Relaxed surfaces of Li2Cu5S5 (C2)

Miller indices refer to the conventional cell with roughly a = 11.7 Å, b = 5.3 Å, c = 8.3 Å, beta = 135.1°. A slab's termination, or an adsorbate's site, needn't be the most stable one. Unless it was free, the lattice is the bulk crystal's, which may come from another functional.

A (11-2) slab (20 Cu, 8 Li and 20 S atoms), relaxed in PBEsol with the first 24 atoms held:
48
Lattice="6.4482 0 0 3.21 9.3198 0 0 0 24.8421" pbc="T T F"
Li 5.369 5.586 10.119
Li 5.355 9.312 10.116
S 3.237 1.886 10.893
S 6.46 3.69 10.854
S 3.181 5.586 10.891
S 6.481 7.454 10.916
S 9.608 9.317 10.85
Cu 1.105 1.858 11.632
Cu 4.251 3.725 11.619
Cu 4.268 7.422 11.629
Cu 4.27 0.041 11.681
Cu 7.548 5.591 11.672
Li 6.438 3.716 13.162
Li 3.214 9.311 13.164
S 4.243 3.722 13.896
S 7.53 5.611 13.938
S 4.305 7.414 13.9
S 7.474 9.311 13.937
S 1.116 1.858 13.962
Cu 5.351 1.827 14.675
Cu 2.115 3.765 14.726
Cu 5.398 5.582 14.678
Cu 8.544 7.45 14.665
Cu 5.393 9.315 14.718
Li 1.052 1.833 6.87
Li 7.534 5.606 6.874
S 5.347 5.572 7.828
S 5.359 9.306 7.834
S 5.366 1.837 7.931
S 2.136 3.708 7.897
S 8.584 7.425 7.97
Cu 6.442 7.453 8.537
Cu 9.616 9.285 8.539
Cu 3.259 1.87 8.576
Cu 6.42 3.683 8.562
Cu 3.201 5.582 8.592
Li 4.28 3.758 16.142
Li 4.271 7.414 16.142
S 5.361 1.873 17.013
S 8.592 7.448 17.034
S 2.161 3.714 17.075
S 5.376 5.587 17.133
S 5.335 9.301 17.052
Cu 6.412 0.028 17.22
Cu 3.203 1.816 17.226
Cu 6.483 3.718 17.194
Cu 6.47 7.466 17.218
Cu 3.186 5.589 17.42

A (31-1) slab (20 Cu, 8 Li and 20 S atoms), relaxed in PBEsol with the first 24 atoms held:
48
Lattice="6.4619 0 0 3.2413 9.3165 0 0 0 24.8187" pbc="T T F"
Cu 4.312 3.728 10.11
Cu 7.56 5.626 10.123
Cu 1.093 1.833 10.159
Cu 4.288 7.5 10.185
Cu 7.528 9.288 10.177
S 2.153 -0.001 10.941
S 5.361 1.826 10.942
S 2.176 3.695 10.88
S 5.412 5.634 10.875
S 8.608 7.483 10.894
Li 6.467 3.729 11.661
Li 3.237 5.587 11.668
Cu 2.168 0.041 13.163
Cu 5.358 1.915 13.225
Cu 2.136 3.703 13.217
Cu 5.404 5.565 13.2
Cu 8.624 7.46 13.151
S 0.02 0.049 13.916
S 3.216 1.898 13.934
S 6.487 7.426 13.92
S 6.464 3.731 13.982
S 3.21 5.558 13.983
Li 4.307 0.002 14.708
Li 4.316 7.461 14.702
Cu 3.191 1.969 7.522
Cu 9.664 9.209 7.534
S 4.26 0.026 7.698
S 1.028 1.84 7.716
Cu 6.526 3.812 7.731
Cu 6.539 7.368 7.726
S 4.351 3.777 7.77
S 7.705 5.586 7.814
S 4.364 7.409 7.808
Cu 3.325 5.595 8.504
Li 2.146 0.016 8.682
Li 5.364 1.84 8.682
Cu 3.187 1.861 16.223
Cu 6.427 3.779 16.223
Cu 3.221 5.637 16.305
Cu 6.456 7.43 16.348
Cu 3.256 9.303 16.3
S 1.052 1.889 16.911
S 4.287 3.728 16.911
S 7.536 5.593 16.897
S 4.286 0 16.992
S 4.307 7.463 17.001
Li 5.369 1.868 17.933
Li 2.135 3.766 17.93

A (221) slab (30 Cu, 12 Li and 30 S atoms), relaxed in PBEsol with the first 24 atoms held:
72
Lattice="6.4482 0 0 -2.1487 15.2289 0 0 0 23.5396" pbc="T T F"
Cu 4.332 1.531 10.831
Cu 0.034 4.537 10.836
S 2.115 5.318 10.83
Li 4.303 6.091 10.829
S 4.249 8.405 10.833
Li -0.003 9.139 10.827
Cu 4.258 10.681 10.834
S 0.018 11.447 10.798
Cu -0.019 13.717 10.803
S 2.194 14.43 10.834
S 0.016 2.271 10.858
Cu 2.121 7.574 10.878
Li 3.217 0.004 12.691
Cu 1.03 1.546 12.698
S 3.239 2.311 12.662
Cu 3.202 4.582 12.667
S 5.415 5.295 12.698
Cu -1.044 7.625 12.695
S 1.089 8.364 12.722
Cu 1.107 10.631 12.699
S 3.187 11.412 12.694
Li -1.073 12.184 12.693
Cu 3.193 13.668 12.742
S -1.127 14.498 12.697
Li 0.214 8.851 6.748
S 0.115 11.295 6.811
Li 2.425 12.066 6.811
S 2.207 5.47 7.029
S 4.313 8.625 7.029
S 1.973 14.413 7.043
S -0.009 2.324 7.083
Cu 4.552 1.306 7.446
Cu 0.408 4.429 7.538
Cu 0.082 13.307 7.661
Cu 2.681 7.428 7.796
Cu 4.769 10.632 7.888
Cu 5.303 7.696 8.837
Cu 1.031 10.704 8.85
Cu 0.998 1.524 8.917
Cu 3.133 4.644 8.86
S 5.411 5.412 8.907
Cu 3.157 13.736 8.852
Li 3.138 0.016 9.007
S 3.166 2.33 8.972
Li 5.326 3.106 9.006
S 1.076 8.375 8.958
S -1.186 14.48 9.034
S 3.143 11.474 9.065
S -0.086 2.269 14.543
Li 2.073 3.079 14.501
Li 4.235 6.143 14.497
S 4.301 8.452 14.511
S 2.074 5.385 14.562
Cu 4.215 10.731 14.632
S -0.016 11.455 14.552
S 2.103 14.478 14.579
Cu 4.257 1.529 14.687
Cu -0.09 4.557 14.689
Cu 2.066 7.71 14.656
Cu -0.066 13.795 14.708
Cu 1.606 10.47 15.623
Cu -0.602 7.497 15.842
Cu 3.458 13.298 15.78
Cu 1.27 1.175 15.928
Cu 3.464 4.389 16.082
S 3.1 2.273 16.446
S 5.326 5.453 16.472
S -1.21 14.363 16.534
S 1.147 8.519 16.568
S 3.338 11.312 16.694
Li 3.489 8.866 16.777
Li -0.772 12.029 16.769

A (42-3) slab (30 Cu, 12 Li and 30 S atoms), relaxed in PBEsol with the first 24 atoms held:
72
Lattice="6.4619 0 0 -2.1497 15.2022 0 0 0 23.5413" pbc="T T F"
Li 3.225 0.012 10.829
Cu 1.057 1.544 10.804
S 3.251 2.327 10.797
Cu 5.381 7.576 10.836
S 1.055 8.345 10.802
Li 3.227 9.127 10.835
Cu 1.096 10.683 10.806
S 3.229 11.447 10.833
Cu 3.254 4.61 10.881
S 5.397 5.319 10.863
Cu 3.214 13.669 10.871
S -1.1 14.422 10.878
Cu 4.3 1.498 12.7
S -0.025 2.268 12.665
Li 2.146 3.049 12.698
Cu 0.015 4.605 12.669
S 2.149 5.37 12.696
Cu 2.133 7.592 12.735
S 4.282 8.344 12.741
Li -0.006 9.137 12.692
Cu 4.289 10.668 12.668
S 0.021 11.451 12.66
Cu 0.024 13.734 12.745
S 2.166 14.444 12.726
Li 1.257 5.937 6.777
Li -0.864 11.986 6.775
S 1.155 8.372 6.918
S 3.262 11.304 6.917
S 3.197 2.265 6.982
S 5.379 5.407 7.071
S -1.182 14.396 7.061
Cu 1.363 1.316 7.528
Cu 3.563 4.266 7.628
Cu -0.724 7.545 7.583
Cu 3.385 13.349 7.596
Cu 1.504 10.347 7.813
Cu 4.263 1.618 8.811
Cu 2.082 7.649 8.835
Cu -0.055 4.569 8.942
Cu 4.238 10.768 8.88
Cu -0.09 13.646 8.902
S 2.056 14.431 8.947
Li 6.366 0.017 9.021
S -0.005 2.326 8.963
S 2.111 5.305 8.993
Li 4.265 6.155 9.02
S 4.304 8.458 8.954
S -0.036 11.392 9.007
Li 5.298 3.123 14.503
S 5.397 5.431 14.524
S 3.171 11.377 14.539
Li -1.161 12.253 14.499
S -1.154 14.556 14.491
S 3.178 2.264 14.607
Cu 3.159 4.661 14.648
S 1.032 8.411 14.574
Cu 1.007 10.676 14.642
Cu 0.993 1.576 14.696
Cu 5.318 7.72 14.731
Cu 3.145 13.751 14.659
Cu 0.462 4.444 15.841
Cu 2.469 7.372 15.791
Cu 4.646 10.299 15.877
Cu 0.311 13.703 15.882
Cu 4.603 1.201 15.958
S -0.07 2.393 16.468
S -0.059 11.536 16.451
S 2.27 5.345 16.606
S 4.272 8.309 16.63
S 2.248 14.356 16.638
Li 4.586 5.923 16.798
Li 2.299 11.975 16.76
